Relaxed surfaces of Cs3As (P63cm)

Miller indices refer to the conventional cell with roughly a = 10.8 Å, c = 11.1 Å. A slab's termination, or an adsorbate's site, needn't be the most stable one. Unless it was free, the lattice is the bulk crystal's, which may come from another functional.

A (0001) slab (6 As and 18 Cs atoms), relaxed in r2SCAN+rVV10 with the first 9 atoms held:
24
Lattice="10.6513 0 0 -5.3256 9.2243 0 0 0 25.5861" pbc="T T F"
Cs 0 0 11.026
Cs 6.706 0 11.847
Cs 1.973 3.417 11.847
Cs -3.353 5.807 11.847
Cs 3.09 0 13.739
Cs -1.545 2.676 13.739
Cs 3.781 6.549 13.739
Cs 5.326 3.075 14.85
Cs 0 6.15 14.85
Cs 7.729 0 8.103
Cs 1.461 2.531 8.103
Cs -3.864 6.693 8.103
Cs 5.326 3.075 9.244
Cs 0 6.15 9.244
As 3.431 0 10.01
As -1.715 2.971 10.01
As 3.61 6.253 10.01
As 7.153 0 15.542
As 1.749 3.029 15.542
As -3.577 6.195 15.542
Cs 0 0 16.724
Cs 4.095 0 17.474
Cs -2.048 3.546 17.474
Cs 3.278 5.678 17.474

A (11-20) slab (12 As and 36 Cs atoms), relaxed in r2SCAN+rVV10 with the first 22 atoms held:
48
Lattice="11.0977 0 0 0 18.4486 0 0 0 27.0313" pbc="T T F"
Cs 10.185 5.807 11.543
Cs 10.185 12.641 11.543
As 2.823 0 11.674
As 2.823 6.207 11.774
As 2.823 12.242 11.774
Cs 6.527 6.549 11.971
Cs 6.527 11.9 11.971
Cs 10.185 0 12.135
Cs 2.089 3.075 13.516
Cs 7.638 3.075 13.516
Cs 3.815 9.224 13.516
Cs 9.364 9.224 13.516
Cs 2.089 15.374 13.516
Cs 7.638 15.374 13.516
Cs 4.636 0 14.896
Cs 0.978 6.549 15.06
Cs 0.978 11.9 15.06
As 8.372 6.207 15.258
As 8.372 12.242 15.258
As 8.372 0 15.357
Cs 4.636 5.807 15.488
Cs 4.636 12.641 15.488
Cs 8.344 0 7.904
Cs 8.246 6.123 8.037
Cs 8.246 12.325 8.037
Cs 4.656 9.224 9.532
Cs 0.89 2.679 9.595
Cs 0.89 15.77 9.595
As 8.408 3.001 10.013
As 8.408 15.448 10.013
Cs 4.693 3.37 10.111
As 8.245 9.224 10.083
Cs 4.693 15.078 10.111
Cs 0.871 9.224 10.221
Cs 6.444 0 11.323
Cs 0.896 0 15.708
Cs 6.42 9.224 16.81
Cs 10.242 3.37 16.92
As 2.696 9.224 16.948
Cs 10.242 15.078 16.92
As 2.859 3.001 17.019
As 2.859 15.448 17.019
Cs 6.439 2.679 17.437
Cs 6.439 15.77 17.437
Cs 10.205 9.224 17.499
Cs 2.697 6.123 18.994
Cs 2.697 12.325 18.994
Cs 2.795 0 19.127

A (0001) slab (12 As and 36 Cs atoms), relaxed in r2SCAN+rVV10 with the first 22 atoms held:
48
Lattice="10.6513 0 0 0 18.4486 0 0 0 27.4777" pbc="T T F"
Cs 6.706 0 11.847
Cs 1.973 3.417 11.847
Cs 7.298 5.807 11.847
Cs 1.38 9.224 11.847
Cs 7.298 12.641 11.847
Cs 1.973 15.032 11.847
Cs 3.09 0 13.739
Cs 9.107 2.676 13.739
Cs 3.781 6.549 13.739
Cs 8.415 9.224 13.739
Cs 3.781 11.9 13.739
Cs 9.107 15.773 13.739
Cs 5.326 3.075 14.85
Cs 0 6.15 14.85
Cs 0 12.299 14.85
Cs 5.326 15.374 14.85
As 7.167 0 15.583
As 1.742 3.017 15.583
As 7.068 6.207 15.583
As 1.841 9.224 15.583
As 7.068 12.242 15.583
As 1.742 15.431 15.583
Cs 6.851 6.65 8.195
Cs 2.44 9.224 8.205
Cs 6.851 11.799 8.195
Cs 5.161 2.84 9.084
Cs 0.201 5.837 9.095
Cs 0.201 12.612 9.095
Cs 5.161 15.609 9.084
Cs 10.503 0 9.298
As 8.874 9.224 10.01
As 3.72 6.354 10.161
As 3.72 12.094 10.161
As 8.742 3.138 10.31
As 8.742 15.311 10.31
As 3.369 0 10.462
Cs 5.45 9.224 11.236
Cs 10.599 0 16.318
Cs 5.492 9.224 16.693
Cs 3.982 0 17.197
Cs 3.441 6.039 17.384
Cs 3.441 12.41 17.384
Cs 8.439 3.768 17.478
Cs 9.506 9.224 17.55
Cs 8.439 14.681 17.478
Cs 1.633 2.751 19.189
Cs 1.633 15.697 19.189
Cs 7.448 0 19.273

A (11-21) slab (18 As and 54 Cs atoms), relaxed in r2SCAN+rVV10 with the first 27 atoms held:
72
Lattice="15.3821 0 0 4.3189 14.7633 0 0 0 30.5957" pbc="T T F"
Cs 17.789 13.33 12.803
Cs 18.086 9.284 12.991
Cs 13.988 14.752 12.991
Cs 5.982 4.483 13.526
Cs 1.023 0.766 13.614
Cs 5.511 0.287 13.668
Cs 1.823 5.208 13.668
Cs 12.717 5.26 14.148
Cs 8.619 10.729 14.148
Cs 14.762 11.062 14.415
As 8.837 6.622 14.726
As 12.525 1.629 14.816
As 5.08 11.563 14.816
As 3.558 2.667 15.646
As 15.253 7.659 15.556
As 11.634 12.489 15.556
Cs 11.646 8.727 15.973
Cs 9.514 3.287 16.069
Cs 5.826 8.208 16.069
Cs 15.334 3.307 16.596
Cs 7.48 13.788 16.596
Cs 18.766 14.062 16.815
Cs 17.789 9.987 16.981
Cs 14.58 14.269 16.981
Cs 6.094 4.567 17.604
Cs 6.392 0.52 17.793
Cs 2.294 5.989 17.793
Cs 10.669 4.216 7.861
Cs 7.042 9.056 7.861
Cs 18.011 13.497 8.492
Cs 12.202 9.144 8.675
Cs 5.98 4.481 8.787
Cs 17.228 8.858 8.758
Cs 13.339 14.048 8.758
Cs 15.884 4.234 9.008
Cs 8.524 14.057 9.008
As 0.811 0.607 10.128
As 12.62 5.657 10.175
As 8.973 10.524 10.175
As 15.348 11.501 10.693
As 7.206 1.668 10.751
As 3.625 6.448 10.751
Cs 13.146 2.207 11.248
Cs 3.567 2.673 11.207
Cs 5.809 11.997 11.248
Cs 14.908 7.825 11.752
Cs 11.696 12.111 11.752
Cs 9.681 4.079 12.036
Cs 6.633 8.147 12.036
Cs 10.731 8.042 12.067
Cs 13.625 6.427 18.515
Cs 8.997 6.742 18.451
Cs 14.022 10.507 18.481
Cs 9.994 11.272 18.515
Cs 12.338 2.01 18.833
Cs 5.394 11.277 18.833
Cs 3.042 2.279 19.283
As 16.88 12.649 19.482
As 8.718 2.688 19.698
As 5.028 7.613 19.698
As 15.211 3.705 20.176
As 7.827 13.559 20.176
As 11.34 8.498 20.392
Cs 0.167 0.125 21.29
Cs 18.202 10.023 21.505
Cs 14.731 14.656 21.505
Cs 7.221 5.411 21.643
Cs 11.904 4.965 21.659
Cs 8.108 10.031 21.659
Cs 6.018 0.469 21.904
Cs 2.14 5.644 21.904
Cs 13.165 9.865 22.783

A (10-10) slab (12 As and 36 Cs atoms), relaxed in r2SCAN+rVV10 with the first 16 atoms held:
48
Lattice="10.6513 0 0 0 11.0977 0 0 0 32.438" pbc="T T F"
Cs 6.87 0.978 14.282
Cs 3.781 6.527 14.282
As 3.584 2.823 14.624
As 7.068 8.372 14.624
Cs 0 2.089 14.682
Cs 0 7.638 14.682
Cs 7.298 4.636 15.024
Cs 3.353 10.185 15.024
Cs 1.973 4.636 17.414
Cs 8.679 10.185 17.414
Cs 5.326 2.089 17.756
As 8.909 2.823 17.814
Cs 5.326 7.638 17.756
As 1.742 8.372 17.814
Cs 1.545 0.978 18.156
Cs 9.107 6.527 18.156
Cs 6.696 4.795 7.509
Cs 3.955 10.344 7.509
Cs 0.453 2.906 8.157
Cs 10.198 8.455 8.157
As 3.846 2.616 8.785
As 6.806 8.165 8.785
Cs 7.148 0.916 8.858
Cs 3.503 6.465 8.858
Cs 2.014 0.744 11.415
As 9.056 2.592 11.429
Cs 8.638 6.293 11.415
As 1.595 8.14 11.429
Cs 5.563 3.745 11.59
Cs 5.089 9.293 11.59
Cs 1.58 4.443 11.764
Cs 9.072 9.992 11.764
Cs 6.905 4.443 20.674
Cs 3.746 9.992 20.674
Cs 0.237 3.745 20.848
Cs 10.414 9.293 20.848
Cs 7.339 0.744 21.023
As 3.731 2.592 21.009
Cs 3.312 6.293 21.023
As 6.921 8.14 21.009
Cs 1.822 0.916 23.58
Cs 8.829 6.465 23.58
As 9.171 2.616 23.653
As 1.48 8.165 23.653
Cs 5.779 2.906 24.281
Cs 4.872 8.455 24.281
Cs 1.371 4.795 24.929
Cs 9.281 10.344 24.929

A (21-30) slab (18 As and 54 Cs atoms), relaxed in r2SCAN+rVV10 with the first 32 atoms held:
72
Lattice="11.0977 0 0 0 28.1806 0 0 0 29.1637" pbc="T T F"
Cs 0.978 7.729 12.537
Cs 10.185 16.401 12.709
As 8.372 7.431 12.795
Cs 2.089 26.168 12.839
Cs 7.638 26.168 12.839
As 2.823 16.837 12.86
Cs 6.527 17.21 12.989
Cs 4.636 7.082 13.097
Cs 6.527 10.648 13.548
Cs 4.636 1.267 13.613
As 2.823 10.723 13.936
Cs 3.815 20.129 14.001
Cs 9.364 20.129 14.001
As 8.372 1.354 14.066
Cs 10.185 10.81 14.389
Cs 0.978 1.429 14.453
Cs 10.185 4.995 14.904
Cs 0.978 23.048 15.012
As 8.372 23.421 15.141
As 2.823 4.647 15.206
Cs 2.089 14.09 15.163
Cs 7.638 14.09 15.163
Cs 4.636 23.857 15.292
Cs 6.527 4.348 15.465
Cs 0.978 17.794 16.023
Cs 10.185 26.465 16.196
Cs 2.089 8.052 16.325
Cs 7.638 8.052 16.325
As 8.372 17.495 16.282
As 2.823 26.901 16.347
Cs 6.527 27.274 16.476
Cs 4.636 17.147 16.584
Cs 8.247 22.078 8.073
Cs 0.508 26.138 8.309
Cs 6.049 0.234 8.994
Cs 8.241 16.01 9.213
Cs 4.401 24.933 9.549
As 8.292 25.438 9.507
Cs 4.666 19.369 10.132
Cs 8.397 9.973 10.166
As 2.73 0.292 10.423
As 8.272 19.419 10.648
Cs 0.882 19.431 10.738
Cs 10.019 0.423 10.87
Cs 2.378 3.614 10.942
Cs 0.912 12.968 11.363
Cs 10.348 23.1 11.444
Cs 8.021 4.255 11.452
As 8.443 13.312 11.746
As 2.848 22.601 11.733
Cs 4.709 13.726 11.781
Cs 6.61 22.507 11.927
Cs 4.673 11.421 17.111
Cs 6.416 20.746 17.222
As 2.689 20.803 17.379
As 8.435 11.582 17.692
Cs 3.249 1.829 17.786
Cs 0.965 11.539 17.789
Cs 10.199 20.895 17.918
Cs 9.179 2.331 18.021
As 8.847 5.679 18.449
Cs 10.264 15.029 18.474
As 2.87 14.733 18.605
Cs 1.3 5.434 18.909
Cs 2.716 24.205 18.855
Cs 6.468 14.624 19.076
Cs 5.349 5.902 19.439
As 3.101 8.951 19.527
Cs 10.421 8.675 19.92
Cs 2.679 18.164 19.968
Cs 6.579 9.688 20.167
Cs 2.775 12.197 21.208

A (10-12) slab (18 As and 54 Cs atoms), relaxed in r2SCAN+rVV10 with the first 30 atoms held:
72
Lattice="10.6513 0 0 0 21.5292 0 0 0 30.4047" pbc="T T F"
As 8.909 4.59 12.705
Cs 6.706 8.11 12.703
As 7.068 15.354 12.705
Cs 9.271 18.875 12.703
Cs 6.87 0.613 12.945
Cs 9.107 11.378 12.945
Cs 0 1.528 13.691
Cs 5.326 12.292 13.691
As 3.584 1.857 14.349
Cs 3.09 9.085 14.324
As 1.742 12.622 14.349
Cs 2.236 19.85 14.324
Cs 1.973 5.182 14.464
Cs 3.353 15.947 14.464
Cs 7.298 3.134 15.697
Cs 9.107 6.792 15.703
Cs 8.679 13.898 15.697
Cs 6.87 17.557 15.703
As 7.167 10.036 15.904
As 8.81 20.8 15.904
Cs 0 10.547 16.755
Cs 5.326 21.312 16.755
Cs 5.326 7.023 16.861
Cs 0 17.787 16.861
Cs 1.38 0.206 17.458
As 1.742 7.45 17.46
Cs 3.945 10.97 17.458
As 3.584 18.215 17.46
Cs 3.781 3.474 17.7
Cs 1.545 14.238 17.7
Cs 1.021 8.108 8.143
Cs 4.304 18.873 8.143
Cs 5.438 9.129 8.738
Cs 10.539 19.894 8.738
Cs 7.755 1.796 8.9
Cs 8.222 12.56 8.9
Cs 7.808 6.01 9.582
Cs 8.169 16.774 9.582
As 8.883 9.404 9.871
As 7.094 20.169 9.871
Cs 1.416 4.225 10.693
Cs 3.91 14.989 10.693
Cs 3.459 0.157 10.95
Cs 1.866 10.922 10.95
As 3.348 7.361 11.088
As 1.978 18.126 11.088
Cs 5.255 4.328 12.197
Cs 0.071 15.092 12.197
Cs 10.641 7.726 12.363
Cs 5.336 18.491 12.363
Cs 10.565 4.538 18.415
Cs 5.412 15.303 18.415
Cs 8.607 1.313 18.91
Cs 7.37 12.077 18.91
As 6.917 4.748 19.073
As 9.06 15.513 19.073
Cs 8.485 8.059 19.488
Cs 7.492 18.824 19.488
Cs 3.297 6.026 20.42
Cs 2.029 16.791 20.42
As 1.601 2.231 20.477
As 3.725 12.996 20.477
Cs 1.48 9.884 20.759
Cs 3.846 20.648 20.759
As 7.124 0.104 21.701
As 8.853 10.868 21.701
Cs 4.938 2.796 21.898
Cs 0.387 13.561 21.898
Cs 8.957 3.553 21.979
Cs 7.02 14.318 21.979
Cs 5.529 10.567 22.621
Cs 10.448 21.332 22.621

A (10-13) slab (18 As and 54 Cs atoms), relaxed in r2SCAN+rVV10 with the first 34 atoms held:
72
Lattice="10.6513 0 0 5.3256 29.8152 0 0 0 29.3539" pbc="T T F"
Cs 10.651 16.324 12.506
As 7.167 3.116 12.614
Cs 12.887 13.056 12.619
Cs 6.706 22.979 12.58
Cs 8.679 6.962 13.025
Cs 10.651 29.804 13.078
As 3.584 16.544 13.208
Cs 9.107 26.167 13.34
Cs 10.651 3.485 13.535
Cs 6.87 10.573 13.615
As 1.742 0.315 13.738
Cs 12.624 19.808 13.852
Cs 5.326 26.95 14.222
Cs 3.945 3.791 14.297
As 8.81 13.743 14.331
Cs 13.741 23.683 14.336
Cs 7.298 17.589 14.742
Cs 10.651 10.616 14.795
As 12.393 27.17 14.925
Cs 1.545 6.978 15.057
Cs 5.326 14.112 15.252
Cs 9.107 21.2 15.332
As 3.584 10.942 15.454
Cs 8.679 0.62 15.569
Cs 5.326 7.762 15.939
Cs 12.031 14.418 16.014
As 7.167 24.37 16.048
Cs 7.562 4.495 16.053
Cs 5.326 21.243 16.511
Cs 8.679 28.216 16.459
As 8.909 7.982 16.641
Cs 3.781 17.605 16.774
Cs 1.545 2.012 17.049
Cs 10.651 24.739 16.969
Cs 11.682 23.672 8.132
Cs 5.481 24.432 8.774
Cs 7.915 21.183 9.19
Cs 8.115 27.926 9.563
Cs 9.68 4.68 9.712
As 8.875 24.661 9.998
Cs 12.191 19.176 10.097
Cs 5.258 5.395 10.52
As 14.014 22.36 10.836
Cs 2.93 2.251 10.897
Cs 12.546 25.981 11.311
Cs 2.65 8.947 11.421
Cs 5.33 19.176 11.44
As 1.817 5.672 11.598
Cs 6.757 15.215 11.599
Cs 9.181 0.195 11.716
As 8.985 19.493 12.077
Cs 10.678 22.618 12.181
As 12.386 21.59 17.021
Cs 10.598 18.494 17.477
As 3.755 5.147 17.632
Cs 7.351 11.176 17.61
Cs 8.585 15.274 17.605
Cs 14.721 25.285 17.764
Cs 1.884 9.044 18.168
As 7.039 18.794 18.307
As 8.99 2.746 18.496
Cs 8.48 22.011 19.083
Cs 11.157 5.37 19.19
Cs 3.791 12.868 19.218
Cs 5.625 2.341 19.262
As 12.222 15.953 19.29
Cs 7 6.278 19.351
Cs 13.752 19.991 19.847
As 7.067 13.728 20.182
Cs 4.945 16.478 20.674
Cs 8.988 17.052 20.948
Cs 10.375 13.235 21.048

A (11-22) slab (18 As and 54 Cs atoms), relaxed in r2SCAN+rVV10 with the first 32 atoms held:
72
Lattice="15.3821 0 0 0 18.4486 0 0 0 27.9121" pbc="T T F"
Cs 1.823 3.075 11.692
Cs 9.514 6.15 11.692
Cs 9.514 12.299 11.692
Cs 1.823 15.374 11.692
Cs 7.643 2.676 12.038
Cs 5.026 5.807 12.032
Cs 5.026 12.641 12.032
Cs 7.643 15.773 12.038
Cs 4.616 0 12.46
Cs 7.164 9.224 12.536
Cs 10.759 0 12.887
Cs 3.068 9.224 12.887
Cs 14.264 9.224 13.152
As 1.077 0 13.529
As 1.146 6.207 13.457
As 1.146 12.242 13.457
Cs 13.786 2.676 13.651
Cs 13.786 15.773 13.651
Cs 10.395 9.224 14.451
As 7.63 0 14.714
As 7.562 6.207 14.786
As 7.562 12.242 14.786
Cs 9.985 3.417 14.879
Cs 9.985 15.032 14.879
Cs 5.826 3.075 15.534
Cs 13.517 6.15 15.534
Cs 13.517 12.299 15.534
Cs 5.826 15.374 15.534
Cs 1.338 3.417 15.875
Cs 3.955 6.549 15.88
Cs 3.955 11.9 15.88
Cs 1.338 15.032 15.875
Cs 13.167 9.224 8.101
Cs 8.343 4.021 8.395
Cs 3.758 6.208 8.411
Cs 8.369 9.224 8.351
Cs 3.758 12.24 8.411
Cs 8.343 14.428 8.395
Cs 6.822 0 8.549
Cs 10.964 0 8.636
Cs 2.942 0 8.829
As 5.051 2.86 9.668
As 5.185 9.224 9.74
As 5.051 15.588 9.668
Cs 14.124 0 10.697
As 11.186 2.867 10.809
Cs 13.503 5.773 10.797
As 11.293 9.224 10.835
Cs 13.503 12.676 10.797
As 11.186 15.581 10.809
Cs 3.584 0 16.379
Cs 0.858 9.224 16.492
Cs 14.627 0 16.83
Cs 7.293 9.224 16.792
As 12.676 9.224 17.049
Cs 10.271 0 17.135
As 12.806 3.066 17.268
As 12.806 15.383 17.268
Cs 10.715 6.536 18.037
Cs 10.715 11.912 18.037
As 4.124 9.224 18.383
As 3.651 3.282 18.518
As 3.651 15.166 18.518
Cs 6.277 5.688 18.789
Cs 6.277 12.761 18.789
Cs 0.385 2.916 19.775
Cs 0.385 15.532 19.775
Cs 4.912 0 19.951
Cs 2.464 6.647 20.008
Cs 2.464 11.801 20.008
Cs 11.31 2.798 20.248
Cs 11.31 15.65 20.248

A (11-22) slab (18 As and 54 Cs atoms), relaxed in r2SCAN+rVV10 with the first 32 atoms held:
72
Lattice="15.3821 0 0 0 18.4486 0 0 0 27.9121" pbc="T T F"
Cs 1.823 3.075 11.692
Cs 9.514 6.15 11.692
Cs 9.514 12.299 11.692
Cs 1.823 15.374 11.692
Cs 7.643 2.676 12.038
Cs 5.026 5.807 12.032
Cs 5.026 12.641 12.032
Cs 7.643 15.773 12.038
Cs 4.616 0 12.46
Cs 7.164 9.224 12.536
Cs 10.759 0 12.887
Cs 3.068 9.224 12.887
Cs 14.264 9.224 13.152
As 1.077 0 13.529
As 1.146 6.207 13.457
As 1.146 12.242 13.457
Cs 13.786 2.676 13.651
Cs 13.786 15.773 13.651
Cs 10.395 9.224 14.451
As 7.63 0 14.714
As 7.562 6.207 14.786
As 7.562 12.242 14.786
Cs 9.985 3.417 14.879
Cs 9.985 15.032 14.879
Cs 5.826 3.075 15.534
Cs 13.517 6.15 15.534
Cs 13.517 12.299 15.534
Cs 5.826 15.374 15.534
Cs 1.338 3.417 15.875
Cs 3.955 6.549 15.88
Cs 3.955 11.9 15.88
Cs 1.338 15.032 15.875
Cs 12.969 9.224 7.973
Cs 8.384 4.004 8.387
Cs 3.771 6.204 8.397
Cs 8.328 9.224 8.354
Cs 3.771 12.245 8.397
Cs 8.384 14.444 8.387
Cs 6.831 0 8.563
Cs 10.983 0 8.628
Cs 2.952 0 8.812
As 5.053 2.862 9.672
As 5.053 15.586 9.672
As 5.164 9.224 9.761
Cs 14.13 0 10.698
As 11.19 2.867 10.811
Cs 13.509 5.796 10.779
As 11.283 9.224 10.841
Cs 13.509 12.652 10.779
As 11.19 15.581 10.811
Cs 3.588 0 16.386
Cs 0.857 9.224 16.524
Cs 14.615 0 16.83
Cs 7.314 9.224 16.806
As 12.68 9.224 17.047
Cs 10.289 0 17.141
As 12.8 3.069 17.276
As 12.8 15.38 17.276
Cs 10.781 6.51 18.103
Cs 10.781 11.938 18.103
As 4.139 9.224 18.372
As 3.664 3.284 18.502
As 3.664 15.164 18.502
Cs 6.336 5.644 18.746
Cs 6.336 12.805 18.746
Cs 0.377 2.925 19.762
Cs 0.377 15.524 19.762
Cs 4.922 0 19.961
Cs 2.55 6.623 20.043
Cs 2.55 11.825 20.043
Cs 11.354 2.721 20.314
Cs 11.354 15.728 20.314
